Relaxed point defects in GeSn2O6 (P42/mnm)

Each is one defect in a periodic cell, named by the atoms that it adds and removes. Nearby atoms may have rearranged, and its site needn't be the most stable one. Unless it was free, the lattice is the bulk crystal's, which may come from another functional.

One interstitial Sn atom (Ge10O60Sn21, charge +4), loosely relaxed in r2SCAN+rVV10:
91
Lattice="0 4.6323 9.2562 9.2646 4.6323 0 -4.6323 9.2646 0" pbc="T T T"
O 6.023 6.029 -0.001
O -3.681 8.489 1.343
O -0.94 10.051 1.339
O 3.761 5.433 1.44
O 5.517 8.473 1.441
O 5.582 3.801 1.461
O 0.934 3.884 1.458
O -0.924 5.394 1.459
O 8.316 5.494 1.493
Sn 2.345 6.866 1.547
Sn 6.934 7.042 1.549
O 0.96 8.414 1.487
O 3.697 10.103 1.464
Sn 2.409 2.583 1.601
Sn -2.402 6.694 1.603
Sn 2.329 11.589 1.61
Sn 0.003 4.637 3.12
Sn 4.714 4.68 3.104
O -1.48 7.786 3.099
Sn -0.023 9.219 3.108
Sn 4.572 9.228 3.109
O -3.159 10.784 3.101
Sn 4.671 13.953 3.111
O 1.418 6.086 3.183
O 6.057 6.163 3.167
O 3.223 7.738 3.167
O 7.88 7.804 3.181
O 1.377 10.723 3.177
O 3.261 12.442 3.185
O -1.324 12.462 3.247
O 5.981 10.711 3.254
O 1.032 3.715 4.64
O 3.641 5.546 4.64
O -0.968 5.62 4.633
Ge 2.33 6.924 4.617
Ge -2.313 6.983 4.636
Ge 6.958 6.972 4.621
O 0.987 8.288 4.62
O 5.661 8.351 4.622
O -1.014 10.191 4.61
O 3.612 10.189 4.63
Ge -2.307 11.585 4.625
Ge 2.317 11.567 4.629
O 1.023 12.961 4.633
O 5.638 12.993 4.614
O 3.624 14.846 4.615
O 3.297 7.827 6.001
O -3.293 10.709 6.001
Sn 0.042 4.683 6.145
O 6.021 6.1 6.069
O -1.404 7.821 6.069
O 7.903 7.818 6.071
Sn 0.012 9.268 6.132
Sn 4.702 9.316 6.143
O 1.393 10.741 6.073
O 6.056 10.799 6.083
O -1.454 12.386 6.149
O 3.217 12.379 6.083
Sn -0.018 13.852 6.141
Sn 4.561 13.863 6.147
O 1.495 6.119 6.151
Sn 2.41 7.208 7.647
Sn -2.398 11.324 7.648
Sn 2.324 16.224 7.641
Sn 2.344 11.502 7.703
Sn 6.93 11.672 7.703
O 5.579 8.438 7.787
O 0.935 8.509 7.793
O -0.925 10.02 7.792
O 3.761 10.07 7.813
O 8.319 10.129 7.759
O 0.962 13.05 7.764
O 5.511 13.104 7.809
O 3.692 14.738 7.792
O -3.676 13.118 7.906
O -0.937 14.68 7.913
O 1.291 6.276 9.254
O -1.268 7.856 9.253
O 3.427 7.888 9.252
Ge 0.005 9.27 9.253
Ge 4.735 9.293 9.253
Ge 8.842 9.289 9.255
O 1.279 10.682 9.253
O -1.287 12.249 9.254
O 3.257 12.509 9.255
Sn -2.311 13.897 9.254
Ge 0.444 13.902 9.254
Ge 4.543 13.879 9.255
O 5.847 15.28 9.253
O 1.387 15.372 9.255
O 3.264 17.079 9.252

One interstitial Sn atom (Ge10O60Sn21, charge +2), loosely relaxed in r2SCAN+rVV10:
91
Lattice="0 4.6323 9.2562 9.2646 4.6323 0 -4.6323 9.2646 0" pbc="T T T"
Ge -0.006 0.046 0.006
O 1.582 1.32 0.005
O -1.416 3.323 0.001
O 3.312 3.28 0.006
Ge -0.118 4.699 0.011
O -1.496 7.58 0.01
O 5.863 10.551 0.009
O 5.52 3.76 1.449
O 0.807 3.854 1.438
O 3.787 5.488 1.405
O 8.462 5.593 1.433
O 5.366 8.298 1.409
O -3.685 8.477 1.442
O -0.959 5.482 1.494
Sn 6.93 6.964 1.53
O 3.715 10.125 1.456
Sn -2.467 6.826 1.602
Sn 2.288 6.769 1.614
Sn 2.412 11.692 1.574
Sn 2.279 2.568 1.651
O 0.982 8.311 1.688
O -0.99 10.364 1.782
Sn -0.08 4.642 3.142
Sn 4.675 4.661 3.085
O -1.491 7.818 3.148
Sn 4.572 9.203 3.081
O 1.463 10.735 3.14
Sn 4.675 13.983 3.096
O 1.414 6.003 3.24
O 6.092 6.081 3.155
O 3.178 7.753 3.168
O 7.796 7.821 3.169
Sn -0.022 9.29 3.162
O 6.004 10.66 3.233
O -3.269 10.874 3.209
O 3.251 12.511 3.188
O 3.147 3.352 3.273
O 3.686 5.654 4.599
Ge 6.946 6.949 4.623
Ge 2.295 6.968 4.623
O 0.904 8.291 4.642
O 5.599 8.285 4.606
O 3.666 10.223 4.587
Ge 2.324 11.562 4.585
Ge 6.93 11.614 4.628
O 0.987 12.929 4.597
O 5.605 12.967 4.612
O 3.634 14.858 4.63
O 0.937 3.724 4.677
O -1.002 5.641 4.656
O -1.026 10.277 4.652
Ge -2.352 11.646 4.67
O 7.86 7.896 6.04
O 3.145 7.977 5.991
O 1.424 10.63 5.998
O -3.289 10.687 6.044
O 3.227 12.34 6.044
O 6.104 6.103 6.08
O 1.401 6.194 6.081
O -1.495 7.851 6.095
Sn 4.676 9.291 6.119
O 6.065 10.74 6.084
O -1.488 12.46 6.139
Sn 4.561 13.843 6.147
Sn -0.008 13.915 6.084
Sn 0.023 4.724 6.187
Sn -0.078 9.281 6.156
O 3.672 5.744 7.476
O 1.012 12.95 7.544
Sn 2.292 7.204 7.622
Sn 2.309 11.404 7.615
Sn -2.476 11.458 7.678
Sn 6.918 11.603 7.72
Sn 2.407 16.323 7.653
O -0.809 5.606 7.837
O 5.521 8.397 7.773
O 0.802 8.472 7.84
O -0.962 10.12 7.788
O 3.789 10.106 7.819
O 5.362 12.942 7.831
O -3.686 13.113 7.832
O 3.713 14.759 7.78
Ge 4.701 9.237 9.24
O 1.265 10.667 9.243
O 2.91 12.714 9.248
Ge 1.152 13.648 9.247
Ge 4.561 13.892 9.248
O 1.531 15.407 9.244
O 3.347 17.246 9.245
O 6.022 10.58 9.251
Sn -1.231 14.146 9.251

One interstitial Sn atom (Ge10O60Sn21, charge +3, atomic moments summing to 0.9 μB), loosely relaxed in r2SCAN+rVV10:
91
Lattice="0 4.6323 9.2562 9.2646 4.6323 0 -4.6323 9.2646 0" pbc="T T T"
Ge 8.844 4.665 0.001
O 6.015 6.034 0.001
O 3.761 5.435 1.442
O -3.675 8.485 1.352
O 5.519 8.471 1.442
O -0.949 10.059 1.354
O 5.587 3.805 1.461
O 0.939 3.889 1.458
O -0.927 5.392 1.46
O 8.299 5.49 1.505
Sn 2.345 6.867 1.547
O 0.972 8.414 1.497
O 3.693 10.098 1.465
Sn 2.411 2.58 1.601
Sn -2.404 6.698 1.605
Sn 6.934 7.04 1.553
Sn 2.328 11.587 1.607
Sn 0.002 4.637 3.121
Sn 4.713 4.679 3.104
O -1.474 7.78 3.105
Sn -0.027 9.223 3.106
Sn 4.574 9.227 3.109
O -3.166 10.788 3.106
Sn 4.673 13.95 3.112
O 1.416 6.087 3.182
O 6.049 6.169 3.171
O 3.229 7.736 3.167
O 7.881 7.802 3.184
O 1.375 10.728 3.177
O 3.265 12.437 3.183
O 5.98 10.706 3.257
O -1.323 12.465 3.25
O 1.033 3.715 4.638
O 3.638 5.549 4.636
O -0.971 5.617 4.635
Ge 2.328 6.926 4.615
Ge -2.312 6.981 4.637
Ge 6.958 6.971 4.624
O 0.988 8.29 4.618
O 5.666 8.354 4.623
O -1.017 10.191 4.613
O 3.609 10.187 4.628
Ge -2.308 11.585 4.626
Ge 2.318 11.569 4.626
O 1.028 12.965 4.633
O 5.642 12.991 4.616
O 3.617 14.841 4.617
O 3.298 7.833 5.996
O -3.295 10.707 6
Sn 0.043 4.68 6.147
O 1.488 6.125 6.145
O 6.015 6.105 6.069
O -1.402 7.819 6.07
O 7.904 7.813 6.072
Sn 0.012 9.269 6.131
Sn 4.701 9.316 6.142
O 1.395 10.74 6.069
O 6.05 10.802 6.084
O -1.449 12.384 6.144
O 3.227 12.372 6.079
Sn -0.022 13.855 6.14
Sn 4.563 13.863 6.147
Sn 2.414 7.207 7.646
Sn -2.399 11.328 7.648
Sn 2.322 16.222 7.644
Sn 2.345 11.502 7.699
Sn 6.93 11.67 7.704
O 0.979 13.052 7.749
O 5.583 8.442 7.786
O 0.939 8.513 7.792
O -0.929 10.016 7.792
O 3.758 10.07 7.811
O 8.307 10.127 7.753
O 5.514 13.103 7.808
O 3.689 14.734 7.79
O -3.667 13.113 7.896
O -0.944 14.686 7.902
O 1.285 6.279 9.254
O -1.265 7.853 9.255
O 3.431 7.896 9.252
Ge 0.005 9.27 9.253
Ge 4.734 9.294 9.253
O 1.278 10.685 9.251
O -1.278 12.252 9.254
O 3.264 12.504 9.253
Sn -2.309 13.9 9.254
Ge 0.439 13.883 9.251
Ge 4.544 13.878 9.254
O 5.844 15.275 9.253
O 1.383 15.364 9.255
O 3.266 17.08 9.252

O in place of one Ge atom (Ge9O61Sn20, charge -2), loosely relaxed in r2SCAN+rVV10:
90
Lattice="0 4.6323 9.2562 9.2646 4.6323 0 -4.6323 9.2646 0" pbc="T T T"
O 3.343 3.326 0.015
Ge -0.009 4.648 0.005
Ge 4.63 4.66 0.003
O 1.348 6.016 0.002
O 5.911 6.062 0.018
O -1.303 7.885 -0.001
O 3.277 7.934 0.006
Ge -0.023 9.26 0.004
O 1.352 10.634 0.006
O 5.58 3.837 1.443
O -0.898 5.521 1.444
O 5.484 8.401 1.446
O 3.757 10.167 1.449
Sn 2.258 2.298 1.512
O 0.871 3.829 1.473
O 3.753 5.526 1.464
Sn -2.348 6.973 1.545
Sn 2.314 6.959 1.548
O 0.9 8.414 1.452
O -0.854 10.141 1.453
Sn 6.954 6.977 1.568
Sn 2.313 11.6 1.551
O 5.493 12.905 1.567
O 8.445 5.762 1.705
Sn 4.671 13.887 3.027
Sn 4.623 4.643 3.086
Sn -0.038 4.675 3.104
Sn -0.005 9.255 3.086
Sn 4.648 9.268 3.095
O -1.409 12.438 3.136
O 1.421 6.11 3.187
O 5.998 6.136 3.2
O -1.371 7.753 3.215
O 3.188 7.834 3.188
O 7.719 7.953 3.221
O 6.147 10.627 3.221
O -3.112 10.672 3.195
O 1.429 10.713 3.171
O 3.164 12.464 3.184
O 0.992 3.651 4.568
O 3.625 5.584 4.631
Ge -2.304 6.931 4.647
Ge 2.3 6.961 4.649
Ge 6.945 6.952 4.611
O 0.988 8.332 4.641
O -0.938 10.208 4.628
O 3.651 10.236 4.62
Ge -2.289 11.565 4.599
Ge 2.309 11.594 4.62
O 0.963 12.946 4.616
O 5.609 12.914 4.633
O 3.659 14.865 4.606
O -0.934 5.583 4.715
O 5.551 8.291 4.665
O 6.04 6.05 6.037
O -3.15 10.666 6.043
O -1.384 12.395 6.037
O 1.416 6.108 6.085
O -1.423 7.794 6.119
O 3.184 7.824 6.103
O 7.814 7.776 6.058
O 1.441 10.73 6.077
O 6.03 10.738 6.08
O 3.182 12.469 6.069
Sn 4.624 13.922 6.124
Sn 0.084 4.535 6.185
Sn 0 9.272 6.181
Sn 4.608 9.28 6.17
Sn -0.025 13.877 6.157
Sn 2.31 6.945 7.749
O 8.086 9.906 7.712
Sn -2.331 11.588 7.71
Sn 2.316 11.604 7.717
Sn 6.874 11.613 7.727
O -3.648 13.002 7.683
Sn 2.244 16.17 7.654
O 5.526 8.429 7.8
O 0.901 8.457 7.808
O -0.876 10.155 7.803
O 3.759 10.171 7.799
O 0.893 13.049 7.8
O 5.458 13.043 7.781
O -0.827 14.789 7.792
O 3.728 14.77 7.789
O 8.25 9.345 9.08
O 3.337 17.104 9.137
O 1.388 6.082 9.233
O -1.364 7.918 9.223
Ge 4.627 13.925 9.247
O 6.002 15.204 9.243

O in place of one Ge atom (Ge9O61Sn20, charge -4), loosely relaxed in r2SCAN+rVV10:
90
Lattice="0 4.6323 9.2562 9.2646 4.6323 0 -4.6323 9.2646 0" pbc="T T T"
Ge -0.022 4.647 0.021
Ge 4.619 4.636 0.018
O 1.345 5.996 0.02
O -1.333 7.888 0.013
O 3.259 7.91 0.014
Ge -0.038 9.254 0.017
Ge 4.635 9.255 0.001
O 1.312 10.532 0.012
O 6.015 10.537 0.001
O 3.222 12.4 0.034
O 1.457 1.372 0.087
O 5.852 6.057 0.055
Sn 2.314 2.324 1.54
O 5.486 3.747 1.474
O 0.853 3.807 1.487
O -0.877 5.54 1.472
O 3.731 5.501 1.495
O 0.858 8.345 1.478
O 5.498 8.359 1.466
O -0.84 10.13 1.502
O 3.759 10.069 1.489
Sn 2.33 11.56 1.537
O 8.368 5.635 1.6
Sn 2.312 6.939 1.559
Sn 6.967 6.936 1.561
Sn -2.351 6.956 1.557
O 5.491 12.866 1.593
Sn 4.628 13.896 2.988
Sn 4.659 4.621 3.099
Sn -0.036 4.662 3.13
Sn 0.007 9.231 3.111
Sn 4.67 9.237 3.112
O 3.189 3.21 3.18
O 1.454 6.074 3.199
O 6.036 6.107 3.223
O -1.403 7.775 3.223
O 3.17 7.842 3.2
O 7.726 7.927 3.233
O 6.161 10.596 3.231
O -3.137 10.683 3.202
O 1.455 10.667 3.185
O 3.135 12.453 3.205
O 0.94 3.627 4.607
O 3.741 5.628 4.61
O 3.67 10.218 4.635
O -0.914 10.254 4.619
Ge -2.319 11.572 4.619
Ge 2.315 11.571 4.627
Ge 6.933 11.585 4.649
O 0.957 12.917 4.65
O 5.531 12.881 4.591
O 3.673 14.87 4.631
O -0.923 5.634 4.7
Ge 2.351 6.948 4.654
Ge 6.953 6.937 4.655
O 0.947 8.267 4.681
O 5.535 8.252 4.684
O 1.637 5.94 5.997
O -1.412 12.425 6.048
O 3.154 7.832 6.135
O 7.789 7.83 6.08
O -1.613 7.98 6.069
O -3.132 10.633 6.053
O 1.446 10.692 6.076
O 6.045 10.709 6.076
O 3.174 12.446 6.083
Sn 4.645 13.877 6.131
O 1.458 15.316 6.121
Sn 0.036 4.591 6.227
Sn -0.041 9.277 6.189
Sn 4.603 9.253 6.201
Sn -0.02 13.906 6.18
O -0.265 6.226 7.387
Sn -2.36 11.603 7.719
Sn 2.296 11.581 7.722
Sn 6.925 11.568 7.733
O -3.744 12.944 7.699
Sn 2.186 6.863 7.755
O 5.493 8.405 7.818
O 0.917 8.498 7.809
O -0.872 10.188 7.819
O 3.75 10.174 7.808
O 0.844 12.987 7.8
O 5.465 12.985 7.8
O 3.754 14.715 7.782
O -0.873 14.764 7.808
Sn 2.335 16.22 7.76
O 7.998 9.886 8.064
O -1.395 7.972 9.249
O 3.293 7.963 9.25

O in place of one Ge atom (Ge9O61Sn20, charge -1, atomic moments summing to 0.9 μB), loosely relaxed in r2SCAN+rVV10:
90
Lattice="0 4.6323 9.2562 9.2646 4.6323 0 -4.6323 9.2646 0" pbc="T T T"
O 3.328 3.326 0.011
Ge -0.003 4.649 0.001
Ge 4.622 4.65 0.003
O 1.345 6.022 0.006
O 5.955 6.016 0.009
O 3.275 7.953 0.007
Ge -0.024 9.26 0.003
O 1.377 10.664 0.012
O -0.908 5.516 1.435
O 0.904 8.429 1.448
O 5.468 8.422 1.443
Sn 2.27 2.299 1.507
O 0.869 3.818 1.461
O 5.556 3.821 1.455
O 3.761 5.538 1.458
Sn -2.352 6.977 1.544
Sn 2.318 6.97 1.547
O -0.846 10.147 1.45
O 3.756 10.198 1.454
Sn 6.907 6.995 1.559
Sn 2.285 11.592 1.59
O 5.482 12.917 1.55
O 8.329 5.644 1.658
Sn 4.678 13.861 3.044
Sn 4.609 4.645 3.089
Sn -0.03 4.675 3.08
Sn -0.011 9.249 3.089
Sn 4.634 9.283 3.102
O -1.415 12.428 3.138
O 1.421 6.115 3.18
O 5.989 6.141 3.194
O -1.384 7.755 3.214
O 3.187 7.841 3.189
O 7.757 7.903 3.194
O 6.136 10.639 3.221
O -3.148 10.679 3.179
O 1.421 10.706 3.201
O 3.166 12.455 3.201
O 0.995 3.651 4.55
O 3.615 5.583 4.634
Ge 2.298 6.964 4.647
Ge 6.938 6.953 4.603
O 0.982 8.33 4.64
O -0.96 10.193 4.628
O 3.657 10.248 4.638
Ge -2.295 11.557 4.594
Ge 2.302 11.599 4.641
O 0.959 12.951 4.618
O 3.659 14.864 4.587
O -0.94 5.57 4.691
O 5.565 8.305 4.655
Ge 6.963 11.557 4.653
O 5.61 12.902 4.655
O 6.04 6.052 6.028
O -3.164 10.676 6.041
O -1.388 12.393 6.037
Sn 0.083 4.536 6.14
O 1.402 6.109 6.083
O -1.405 7.771 6.128
O 3.181 7.82 6.101
O 7.812 7.786 6.056
O 1.433 10.737 6.089
O 6.082 10.697 6.109
O 3.175 12.481 6.082
Sn 4.614 13.932 6.128
Sn 0.004 9.27 6.178
Sn 4.607 9.275 6.174
Sn -0.03 13.877 6.16
O -3.636 13.009 7.644
Sn 2.233 16.175 7.645
Sn 2.303 6.941 7.746
Sn -2.319 11.579 7.706
Sn 2.316 11.607 7.726
Sn 6.869 11.637 7.737
O 5.512 8.417 7.798
O 0.9 8.455 7.81
O 8.155 9.885 7.817
O -0.886 10.138 7.804
O 3.769 10.181 7.805
O 0.899 13.066 7.807
O 5.449 13.057 7.79
O -0.821 14.801 7.798
O 3.735 14.81 7.79
O 8.606 9.233 9.011
O 1.376 6.078 9.238
O -1.361 7.906 9.237
Ge 4.612 13.948 9.249
O 5.986 15.23 9.24
O 3.25 17.236 9.164
O -1.312 12.523 9.253

O in place of one Ge atom (Ge9O61Sn20, charge -3, atomic moments summing to 0.9 μB), loosely relaxed in r2SCAN+rVV10:
90
Lattice="0 4.6323 9.2562 9.2646 4.6323 0 -4.6323 9.2646 0" pbc="T T T"
O 1.444 1.412 -0.001
O -1.404 3.339 0.008
O 3.321 3.336 0.021
Ge -0.012 4.641 0.013
Ge 4.633 4.654 0.026
O 1.356 5.987 0.009
O 5.85 6.102 0.045
O -1.317 7.882 0.005
O 3.273 7.917 0.019
Ge -0.027 9.254 0.013
Ge 4.623 9.288 0.012
O 1.307 10.563 0.015
O 6.012 10.557 0.007
O 3.249 12.405 0.032
Sn 2.279 2.293 1.524
O 0.854 3.799 1.478
O 5.517 3.798 1.475
O -0.876 5.54 1.458
O 3.734 5.515 1.49
O 0.872 8.362 1.471
O 5.502 8.385 1.47
O -0.862 10.119 1.484
O 3.747 10.094 1.492
Sn 2.317 11.582 1.539
O 8.326 5.603 1.57
Sn 2.314 6.948 1.56
Sn 6.956 6.944 1.588
Sn -2.343 6.967 1.564
O -3.717 8.292 1.585
Sn 4.622 13.894 2.976
Sn 4.633 4.631 3.102
Sn -0.037 4.667 3.109
Sn 0.005 9.24 3.098
Sn 4.66 9.254 3.114
O 1.439 6.086 3.199
O 6.002 6.13 3.237
O -1.366 7.751 3.235
O 3.188 7.827 3.205
O 7.746 7.916 3.234
O 6.162 10.61 3.241
O -3.151 10.686 3.197
O 1.441 10.688 3.183
O -1.419 12.437 3.155
O 3.158 12.439 3.207
O 0.995 3.645 4.563
O 3.677 5.595 4.638
O -0.926 10.224 4.626
O 3.671 10.224 4.644
Ge -2.294 11.557 4.608
Ge 2.319 11.577 4.627
O 0.965 12.929 4.638
O 5.572 12.903 4.612
O 3.659 14.859 4.605
O -0.917 5.599 4.725
Ge 6.948 6.942 4.654
Ge 2.329 6.951 4.654
O 0.979 8.304 4.662
O 5.563 8.286 4.685
Ge 6.949 11.583 4.657
O -3.14 10.651 6.044
O -1.403 12.42 6.047
O 1.515 6.057 6.058
O 3.187 7.834 6.115
O 7.828 7.798 6.063
O -1.506 7.887 6.102
O 1.45 10.705 6.083
O 6.061 10.728 6.11
O 3.182 12.454 6.08
Sn 4.627 13.909 6.121
O 1.447 15.332 6.114
Sn 0.116 4.533 6.175
Sn -0.01 9.273 6.187
Sn 4.625 9.272 6.199
Sn 0.004 13.888 6.178
O -0.489 5.948 7.634
Sn -2.349 11.599 7.718
Sn 2.316 11.594 7.725
O -3.748 12.929 7.701
Sn 2.317 6.935 7.757
O 0.878 8.428 7.808
O 5.495 8.406 7.823
O -0.872 10.168 7.814
O 3.75 10.165 7.81
Sn 6.875 11.642 7.758
O 0.866 12.997 7.806
O 5.452 13.042 7.794
O 3.739 14.729 7.786
O -0.854 14.758 7.794
Sn 2.34 16.224 7.752
O 7.751 9.642 7.955

O in place of one Ge atom (Ge9O61Sn20, charge +1, atomic moments summing to 0.8 μB), loosely relaxed in r2SCAN+rVV10:
90
Lattice="0 4.6323 9.2562 9.2646 4.6323 0 -4.6323 9.2646 0" pbc="T T T"
O 3.337 3.267 0.005
Ge -0.006 4.657 0.001
O 1.347 6.012 0.002
O -1.296 7.853 0.004
O 3.277 7.945 0.007
Ge -0.024 9.226 0.004
O 1.347 10.667 0.004
O 0.884 3.776 1.433
O 5.618 3.85 1.418
O -0.908 5.492 1.442
O 3.753 5.499 1.448
O -0.882 10.112 1.44
O 3.748 10.233 1.443
Sn 2.318 2.312 1.546
Sn -2.355 6.972 1.549
Sn 2.325 6.963 1.544
Sn 6.856 7.043 1.538
O -3.714 8.396 1.504
O 0.914 8.438 1.451
O 5.447 8.464 1.451
Sn 2.229 11.535 1.605
O 8.506 5.859 1.76
Sn 4.632 4.647 3.086
Sn 0 4.656 3.073
Sn -0.016 9.226 3.101
Sn 4.606 9.305 3.109
O -1.37 12.415 3.15
Sn 4.732 13.807 3.091
O 1.429 6.102 3.167
O 6.008 6.139 3.164
O -1.376 7.731 3.214
O 3.194 7.835 3.182
O 7.809 7.849 3.168
O -3.131 10.677 3.188
O 1.403 10.697 3.222
O 6.105 10.671 3.214
O 3.171 12.453 3.164
O 1.023 3.64 4.541
O 3.622 5.573 4.624
Ge 2.305 6.95 4.631
Ge 6.949 6.942 4.59
O 0.995 8.316 4.643
O 5.6 8.32 4.632
O -0.967 10.169 4.64
O 3.659 10.257 4.648
Ge -2.277 11.539 4.61
Ge 2.305 11.605 4.648
O 0.974 12.952 4.613
O 3.662 14.841 4.579
O -0.939 5.521 4.694
Ge -2.273 6.9 4.653
O 5.634 12.9 4.694
O 6.017 6.046 5.995
O -1.389 12.378 6.049
Sn 0.124 4.487 6.138
O 1.411 6.102 6.084
O -1.369 7.747 6.117
O 3.216 7.817 6.08
O 7.824 7.762 6.065
O -3.194 10.708 6.06
O 1.436 10.731 6.096
O 6.091 10.7 6.112
O 3.182 12.482 6.084
Sn 4.596 13.951 6.144
Sn 0.022 9.259 6.182
Sn 4.639 9.274 6.168
Sn -0.044 13.86 6.154
Sn 2.19 16.124 7.615
Sn 2.344 6.955 7.702
Sn -2.334 11.591 7.715
Sn 2.321 11.604 7.722
Sn 6.851 11.703 7.709
O -3.605 13.105 7.728
O 0.891 8.396 7.834
O 5.563 8.434 7.818
O 8.148 9.916 7.844
O -0.892 10.119 7.803
O 3.757 10.142 7.802
O 0.908 13.079 7.804
O 5.435 13.092 7.795
O -0.864 14.765 7.812
O 3.721 14.83 7.812
O 3.442 17.251 9.047
O 7.948 9.316 9.071
O 1.273 6.09 9.233
O -1.369 7.9 9.235
O 5.972 15.248 9.248
Ge 4.615 9.286 9.251
O 5.922 10.701 9.251
Ge 4.592 13.964 9.254

O in place of one Sn atom (Ge10O61Sn19, charge +2), loosely relaxed in r2SCAN+rVV10:
90
Lattice="0 4.6323 9.2562 9.2646 4.6323 0 -4.6323 9.2646 0" pbc="T T T"
O 1.283 1.336 0.006
O 3.275 3.251 0.025
Ge 0.02 4.623 0.012
Ge 4.629 4.611 0.011
O -1.29 3.177 0.066
O 6.056 5.942 0.056
O -0.908 5.494 1.423
O 3.763 5.518 1.433
O -3.773 8.398 1.359
O 0.898 8.415 1.429
O 5.438 8.472 1.443
O -0.875 10.119 1.428
O 3.728 10.179 1.389
O 0.89 3.758 1.455
O 5.513 3.781 1.461
Sn -2.351 6.992 1.539
Sn 2.326 6.963 1.529
Sn 2.319 11.623 1.525
Sn 2.282 2.256 1.567
Sn 6.826 7.066 1.576
O 8.297 5.492 2.046
Sn 4.6 4.646 3.082
Sn -0.001 4.657 3.056
Sn 0.003 9.26 3.071
Sn 4.545 9.368 3.07
O 1.446 6.092 3.168
O 5.968 6.168 3.195
O -1.386 7.775 3.17
O 3.194 7.839 3.168
O 7.755 7.89 3.193
O -3.157 10.681 3.221
O 1.441 10.722 3.164
O 6.089 10.691 3.171
O -1.412 12.437 3.164
O 3.209 12.396 3.198
O 4.082 14.239 3.176
O 3.626 14.819 4.36
O 0.979 3.667 4.578
O -0.968 5.583 4.615
O 3.645 5.6 4.63
Ge -2.29 6.933 4.631
Ge 2.322 6.961 4.623
Ge 6.779 7.114 4.601
O 0.993 8.311 4.614
O 5.512 8.401 4.625
O -0.932 10.208 4.632
Ge -2.299 11.552 4.601
Ge 2.29 11.604 4.63
O 5.687 12.857 4.615
O 0.97 12.967 4.611
O 3.624 10.253 4.658
O 6.09 6.081 6.014
O 7.844 7.769 6.003
O -3.204 10.691 6.035
O -1.418 12.412 6.049
Sn 0.021 4.618 6.112
O 1.437 6.087 6.07
O -1.378 7.767 6.106
O 3.185 7.83 6.089
O 1.437 10.736 6.089
O 6.101 10.679 6.11
O 3.186 12.497 6.056
Sn 4.758 13.779 6.1
Sn 0.037 9.239 6.165
Sn 4.589 9.305 6.198
Sn -0.015 13.899 6.152
Sn 2.317 6.941 7.725
Sn -2.262 11.516 7.686
Sn 7.005 11.528 7.746
Sn 2.319 11.61 7.716
O -3.688 12.957 7.674
O 3.794 14.753 7.698
Sn 2.332 16.194 7.679
O 0.896 8.388 7.824
O 5.511 8.39 7.8
O -0.878 10.059 7.807
O 8.44 10.058 7.808
O 3.767 10.162 7.846
O 5.556 12.99 7.822
O 0.888 13.057 7.784
O -0.883 14.764 7.796
Ge -4.465 13.717 9.13
O -1.326 12.524 9.227
O 3.286 12.569 9.238
Ge 0.008 13.898 9.241
Ge 4.62 13.925 9.2
O 1.358 15.274 9.232
O 5.978 15.254 9.226
O 3.293 17.217 9.228
O 1.341 10.634 9.251

O in place of one Sn atom (Ge10O61Sn19, charge -2), loosely relaxed in r2SCAN+rVV10:
90
Lattice="0 4.6323 9.2562 9.2646 4.6323 0 -4.6323 9.2646 0" pbc="T T T"
O 1.311 1.371 0.013
O -1.318 3.227 0.047
Ge 0.009 4.642 0.023
O 5.973 5.978 0
Ge -4.534 9.151 0.018
O 3.266 3.262 0.058
O 5.528 3.775 1.449
O -0.873 5.525 1.442
O 3.769 5.524 1.435
O -3.706 8.38 1.371
O 0.91 8.421 1.449
O 5.477 8.392 1.408
O -0.851 10.136 1.437
O 3.758 10.132 1.406
O 0.889 3.789 1.462
O 8.229 5.309 1.52
Sn -2.348 6.992 1.547
Sn 2.326 6.961 1.533
Sn 2.316 11.57 1.483
Sn 2.249 2.24 1.611
Sn 6.892 6.954 1.564
O 3.68 14.028 2.871
Sn -0.014 4.642 3.094
Sn 4.623 4.648 3.08
Sn -0.007 9.269 3.089
Sn 4.639 9.293 3.057
O 3.263 12.452 3.073
O 3.227 3.215 3.173
O 1.453 6.088 3.172
O 5.987 6.144 3.191
O -1.366 7.774 3.169
O 3.199 7.835 3.17
O 7.777 7.86 3.158
O 6.145 10.635 3.16
O -3.182 10.724 3.236
O 1.48 10.73 3.163
O -0.943 5.622 4.631
O 3.647 5.604 4.631
Ge -2.322 6.964 4.632
Ge 2.321 6.961 4.633
Ge 6.942 6.976 4.645
O 1.004 8.323 4.621
O 5.562 8.31 4.607
O -0.906 10.236 4.637
O 3.681 10.264 4.609
Ge -2.346 11.566 4.596
Ge 2.323 11.608 4.627
O 5.656 12.818 4.642
O 1.005 12.973 4.61
O 0.961 3.717 4.653
O 3.638 15.043 4.772
Sn 4.691 13.884 5.971
O 1.442 6.11 6.102
O 5.979 6.141 6.092
O -1.352 7.763 6.12
O 3.189 7.84 6.092
O 7.721 7.957 6.107
O 6.153 10.621 6.122
O -3.129 10.692 6.076
O 1.451 10.718 6.074
O -1.415 12.444 6.057
O 3.186 12.468 6.05
Sn -0.017 4.668 6.184
Sn 0.019 9.256 6.171
Sn 4.658 9.262 6.164
Sn -0.011 13.903 6.158
Sn -2.288 11.562 7.7
Sn 2.338 11.598 7.698
Sn 6.967 11.572 7.732
O 5.513 13.006 7.748
O 3.783 14.747 7.727
Sn 2.338 16.187 7.682
Sn 2.324 6.962 7.753
O 0.901 8.415 7.827
O 5.473 8.355 7.827
O -0.863 10.107 7.813
O 3.751 10.123 7.799
O -3.72 13.007 7.753
O 0.891 13.039 7.784
O -0.897 14.754 7.81
O 8.421 10.117 7.882
O 1.358 10.642 9.246
O -1.291 12.51 9.231
O 3.285 12.553 9.233
Ge 0.002 13.884 9.248
Ge 4.649 13.903 9.174
O 1.348 15.238 9.224
O 6.014 15.216 9.225
O 3.291 17.139 9.213
Ge 4.619 9.24 9.255
